Relaxed surfaces of ZnPtV2O8 (C2/m)

Miller indices refer to the conventional cell with roughly a = 8.4 Å, b = 5.7 Å, c = 6.2 Å, beta = 90.2°. A slab's termination, or an adsorbate's site, needn't be the most stable one. Unless it was free, the lattice is the bulk crystal's, which may come from another functional.

A (001) slab with H2O added as an adsorbate (2 H, 65 O, 8 Pt, 16 V and 8 Zn atoms), relaxed in r2SCAN+U with the first 30 atoms held:
99
Lattice="5.5907 8.3467 0 -5.5907 8.3467 0 0 0 27.13" pbc="T T F"
O -0.004 6.068 6.053
O -2.798 10.351 6.148
O 2.794 10.351 6.148
O -0.002 14.416 6.053
Zn -0.002 7.852 6.423
Zn -0.002 16.2 6.423
V -0.003 5.298 7.604
O -4.289 8.604 7.638
O -1.306 8.604 7.637
O 1.301 8.604 7.637
O 4.285 8.604 7.638
V -2.798 9.64 7.56
V 2.793 9.64 7.56
V -0.002 13.646 7.605
O -1.411 4.329 7.769
O 1.407 4.331 7.768
O -1.412 12.677 7.769
O 1.407 12.677 7.769
O -0.002 6.483 8.82
O -0.002 14.829 8.822
O -2.798 10.658 8.921
O 2.793 10.658 8.921
Pt -0.002 0.08 9.177
Pt -2.798 4.239 9.167
Pt 2.793 4.239 9.166
Pt -0.002 8.427 9.176
O -0.003 2.019 9.373
O -2.797 6.207 9.351
O 2.793 6.207 9.351
O -0.002 10.366 9.373
V -0.004 3.08 10.692
O -1.474 4.094 10.679
O 1.463 4.099 10.671
V -2.797 7.241 10.676
V 2.793 7.247 10.674
O -4.283 8.258 10.67
O -1.312 8.258 10.67
O 1.304 8.259 10.672
O 4.282 8.259 10.672
V -0.001 11.426 10.691
O -1.468 12.446 10.671
O 1.469 12.442 10.679
O -2.797 6.353 12.038
O 2.793 6.367 12.038
O -0.002 2.203 12.063
O -0.002 10.55 12.063
Zn 0.007 0.169 12.338
Zn -2.798 4.306 12.308
Zn 2.793 4.313 12.279
Zn -0.01 8.515 12.337
O -0.034 6.469 12.588
O -2.798 10.62 12.565
O 2.793 10.615 12.586
O 0.03 14.816 12.588
O 1.466 4.572 13.914
V -0.018 5.583 13.949
V -2.797 9.757 13.945
O -1.47 12.919 13.913
V 0.014 13.93 13.949
O -1.498 4.552 13.983
O -4.263 8.737 13.967
O -1.33 8.738 13.966
O 1.317 8.722 13.966
O 4.271 8.723 13.965
V 2.794 9.728 13.951
O 1.494 12.899 13.983
O -0.012 6.617 15.276
O -2.797 10.834 15.252
O 2.794 10.777 15.278
O 0.007 14.964 15.277
Pt 2.793 4.443 15.389
Pt 0 0.231 15.479
Pt -2.797 4.364 15.485
Pt -0.004 8.577 15.478
O -0.002 2.161 15.74
O 2.793 6.39 15.654
O -0.001 10.508 15.739
O -2.797 6.309 15.841
O 1.462 4.31 16.882
O -4.201 8.48 16.878
O -1.394 8.481 16.878
O 1.379 8.452 16.879
O 4.206 8.452 16.878
O -1.463 12.656 16.88
O -1.494 4.171 17.039
V -2.797 7.506 17.04
V 2.793 7.459 16.973
O 1.491 12.518 17.039
V 0.056 3.218 17.06
V -0.058 11.565 17.059
Zn -2.796 4.963 18.226
Zn 2.794 4.75 18.348
O 2.794 6.594 18.446
O 0.256 2.545 18.503
O -0.262 10.892 18.503
O -2.797 6.747 18.601
H -3.581 10.972 19.241
H -1.975 10.988 19.238
O -2.784 11.499 19.466

A (001) slab with NH3 added as an adsorbate (3 H, 1 N, 64 O, 8 Pt, 16 V and 8 Zn atoms), relaxed in r2SCAN+U with the first 30 atoms held:
100
Lattice="5.5907 8.3467 0 -5.5907 8.3467 0 0 0 27.13" pbc="T T F"
O -0.004 6.068 6.053
O -2.798 10.351 6.148
O 2.794 10.351 6.148
O -0.002 14.416 6.053
Zn -0.002 7.852 6.423
Zn -0.002 16.2 6.423
V -0.003 5.298 7.604
O -4.289 8.604 7.638
O -1.306 8.604 7.637
O 1.301 8.604 7.637
O 4.285 8.604 7.638
V -2.798 9.64 7.56
V 2.793 9.64 7.56
V -0.002 13.646 7.605
O -1.411 4.329 7.769
O 1.407 4.331 7.768
O -1.412 12.677 7.769
O 1.407 12.677 7.769
O -0.002 6.483 8.82
O -0.002 14.829 8.822
O -2.798 10.658 8.921
O 2.793 10.658 8.921
Pt -0.002 0.08 9.177
Pt -2.798 4.239 9.167
Pt 2.793 4.239 9.166
Pt -0.002 8.427 9.176
O -0.003 2.019 9.373
O -2.797 6.207 9.351
O 2.793 6.207 9.351
O -0.002 10.366 9.373
V -0.003 3.079 10.692
O -1.473 4.095 10.678
O 1.465 4.098 10.672
V -2.798 7.243 10.675
V 2.793 7.246 10.674
O -4.284 8.259 10.67
O -1.311 8.259 10.67
O 1.305 8.259 10.671
O 4.282 8.259 10.672
V -0.002 11.426 10.692
O -1.47 12.445 10.672
O 1.468 12.442 10.677
O -2.798 6.358 12.038
O 2.792 6.364 12.038
O -0.003 2.202 12.063
O -0.002 10.549 12.063
Zn 0.004 0.169 12.338
Zn -2.798 4.307 12.3
Zn 2.793 4.312 12.287
Zn -0.01 8.515 12.337
O -0.019 6.471 12.587
O -2.798 10.621 12.571
O 2.792 10.609 12.579
O 0.014 14.817 12.587
O 1.469 4.566 13.928
V -0.011 5.583 13.947
V 2.792 9.731 13.949
V -2.798 9.752 13.948
O -1.475 12.914 13.928
V 0.006 13.93 13.948
O -1.495 4.558 13.965
O -4.267 8.736 13.967
O -1.329 8.735 13.967
O 1.317 8.722 13.968
O 4.267 8.722 13.968
O 1.489 12.905 13.965
O -0.011 6.614 15.277
O -2.798 10.82 15.261
O 2.791 10.793 15.267
O 0.006 14.962 15.277
Pt 2.792 4.427 15.41
Pt -0.004 0.23 15.479
Pt -2.798 4.382 15.462
Pt -0.002 8.575 15.48
O -0.009 2.16 15.738
O 2.792 6.374 15.668
O 0.004 10.505 15.738
O -2.798 6.327 15.828
O 1.47 4.282 16.914
O 1.38 8.444 16.881
O 4.205 8.444 16.88
O -4.203 8.488 16.878
O -1.393 8.488 16.879
O -1.477 12.627 16.915
O -1.493 4.202 17.008
V 2.792 7.449 16.98
V -2.798 7.516 17.035
O 1.486 12.549 17.008
V 0.035 3.219 17.058
V -0.041 11.565 17.058
Zn -2.797 4.978 18.197
Zn 2.792 4.73 18.392
O 0.145 2.549 18.509
O 2.792 6.586 18.453
O -0.152 10.896 18.509
O -2.799 6.755 18.6
H -3.626 10.977 19.385
H -1.951 10.993 19.394
N -2.795 11.532 19.614
H -2.802 11.714 20.609

A (001) slab (64 O, 8 Pt, 16 V and 8 Zn atoms), relaxed in r2SCAN+U with the first 30 atoms held:
96
Lattice="5.5907 8.3467 0 -5.5907 8.3467 0 0 0 27.13" pbc="T T F"
O -0.004 6.068 6.053
O -2.798 10.351 6.148
O 2.794 10.351 6.148
O -0.002 14.416 6.053
Zn -0.002 7.852 6.423
Zn -0.002 16.2 6.423
V -0.003 5.298 7.604
O -4.289 8.604 7.638
O -1.306 8.604 7.637
O 1.301 8.604 7.637
O 4.285 8.604 7.638
V -2.798 9.64 7.56
V 2.793 9.64 7.56
V -0.002 13.646 7.605
O -1.411 4.329 7.769
O 1.407 4.331 7.768
O -1.412 12.677 7.769
O 1.407 12.677 7.769
O -0.002 6.483 8.82
O -0.002 14.829 8.822
O -2.798 10.658 8.921
O 2.793 10.658 8.921
Pt -0.002 0.08 9.177
Pt -2.798 4.239 9.167
Pt 2.793 4.239 9.166
Pt -0.002 8.427 9.176
O -0.003 2.019 9.373
O -2.797 6.207 9.351
O 2.793 6.207 9.351
O -0.002 10.366 9.373
V -0.002 3.08 10.692
O -1.472 4.098 10.676
O 1.466 4.098 10.675
V -2.798 7.243 10.675
V 2.793 7.244 10.675
O -4.285 8.258 10.671
O -1.31 8.258 10.671
O 1.306 8.258 10.671
O 4.28 8.258 10.671
V -0.003 11.427 10.692
O -1.472 12.445 10.675
O 1.467 12.445 10.676
O -2.798 6.361 12.039
O 2.793 6.361 12.039
O -0.002 2.203 12.063
O -0.003 10.55 12.063
Zn -0.002 0.164 12.332
Zn -2.798 4.313 12.298
Zn 2.793 4.313 12.297
Zn -0.003 8.51 12.332
O -0.003 6.463 12.591
O -2.798 10.62 12.568
O 2.793 10.62 12.567
O -0.002 14.809 12.591
V -2.798 9.743 13.939
V 2.793 9.743 13.938
O -1.49 4.565 13.959
O 1.485 4.565 13.959
V -0.003 5.58 13.955
O -4.267 8.725 13.955
O -1.329 8.725 13.954
O 1.324 8.725 13.954
O 4.262 8.725 13.955
O -1.49 12.912 13.959
O 1.485 12.912 13.959
V -0.002 13.926 13.955
O -0.002 6.616 15.279
O -2.798 10.804 15.258
O 2.793 10.804 15.257
O -0.002 14.963 15.279
Pt -0.002 0.237 15.463
Pt -2.798 4.396 15.453
Pt 2.793 4.396 15.453
Pt -0.002 8.584 15.463
O -0.002 2.165 15.709
O -0.002 10.512 15.709
O -2.798 6.341 15.809
O 2.793 6.341 15.808
O -4.207 8.492 16.861
O -1.388 8.492 16.861
O 1.384 8.492 16.861
O 4.202 8.492 16.861
O -1.494 4.22 16.993
O 1.489 4.22 16.992
V -2.798 7.524 17.025
V 2.793 7.524 17.025
O -1.494 12.566 16.992
O 1.489 12.566 16.993
V -0.002 3.183 17.071
V -0.003 11.53 17.071
Zn -2.798 4.97 18.207
Zn 2.793 4.97 18.207
O -0.002 2.473 18.482
O -0.002 10.82 18.483
O -2.798 6.754 18.577
O 2.793 6.754 18.577
